Relaxed crystal structures

PtZnGe (F-43m), relaxed in r2SCAN+rVV10:
{"group": "F-43m", "cell": {"a": 5.895}, "sites": [["Pt", "4a", 0, 0, 0], ["Zn", "4c", 0.25, 0.25, 0.25], ["Ge", "4d", 0.75, 0.75, 0.75]]}

PtInSn (F-43m), relaxed in r2SCAN+rVV10:
{"group": "F-43m", "cell": {"a": 6.4}, "sites": [["Pt", "4a", 0, 0, 0], ["In", "4c", 0.25, 0.25, 0.25], ["Sn", "4d", 0.75, 0.75, 0.75]]}

PtTlPb (F-43m), relaxed in r2SCAN+rVV10:
{"group": "F-43m", "cell": {"a": 6.656}, "sites": [["Pt", "4a", 0, 0, 0], ["Tl", "4c", 0.25, 0.25, 0.25], ["Pb", "4d", 0.75, 0.75, 0.75]]}

PtTlBi (F-43m), relaxed in r2SCAN+rVV10:
{"group": "F-43m", "cell": {"a": 6.679}, "sites": [["Pt", "4a", 0, 0, 0], ["Bi", "4c", 0.25, 0.25, 0.25], ["Tl", "4d", 0.75, 0.75, 0.75]]}

BaPtBi (F-43m), relaxed in r2SCAN+rVV10:
{"group": "F-43m", "cell": {"a": 7.188}, "sites": [["Pt", "4a", 0, 0, 0], ["Bi", "4c", 0.25, 0.25, 0.25], ["Ba", "4d", 0.75, 0.75, 0.75]]}

PtTlSb (F-43m), relaxed in r2SCAN+rVV10:
{"group": "F-43m", "cell": {"a": 6.556}, "sites": [["Pt", "4a", 0, 0, 0], ["Tl", "4c", 0.25, 0.25, 0.25], ["Sb", "4d", 0.75, 0.75, 0.75]]}

LiPtPb (F-43m), relaxed in r2SCAN+rVV10:
{"group": "F-43m", "cell": {"a": 6.295}, "sites": [["Pt", "4a", 0, 0, 0], ["Li", "4c", 0.25, 0.25, 0.25], ["Pb", "4d", 0.75, 0.75, 0.75]]}

PtTlPb (P4/mbm), relaxed in r2SCAN+rVV10:
{"group": "P4/mbm", "cell": {"a": 6.881, "c": 5.739}, "sites": [["Pt", "4e", 0, 0, 0.2528], ["Pb", "4g", 0.1619, 0.6619, 0], ["Tl", "4h", 0.342, 0.842, 0.5]]}

PtTlPb (P4/nmm), relaxed in r2SCAN+rVV10:
{"group": "P4/nmm", "origin": 2, "cell": {"a": 4.721, "c": 6.62}, "sites": [["Tl", "2a", 0.75, 0.25, 0], ["Pb", "2b", 0.75, 0.25, 0.5], ["Pt", "2c", 0.25, 0.25, 0.254]]}
